Relaxed structures from a DFT study of these cases:
- cleavage on the (311) plane of Ir (Fm-3m)
- the (311) surface of Ir (Fm-3m); cut between atomic planes 1.16 Å apart

They can include metastable forms, forms that only their symmetry keeps from distorting, and reference structures, such as a clean host or a free molecule. Many lattices were held, and may come from another functional. Learned potentials proposed many of the starting structures, and made any amorphous part.

A slab (14 Ir atoms), relaxed in r2SCAN with the first 4 atoms held:
14
Lattice="2.7177 0 0 1.3589 4.5069 0 0 0 27.6" pbc="T T F"
Ir 1.359 1.229 12.044
Ir 1.359 3.687 13.203
Ir 2.717 1.639 14.362
Ir 2.717 4.097 15.521
Ir 2.717 2.404 6.438
Ir 1.359 0.385 7.334
Ir 1.359 2.895 8.607
Ir 2.717 0.817 9.736
Ir 2.717 3.275 10.877
Ir 1.359 2.05 16.688
Ir 2.717 0.002 17.829
Ir 2.717 2.431 18.958
Ir 1.359 0.434 20.231
Ir 1.359 2.921 21.127
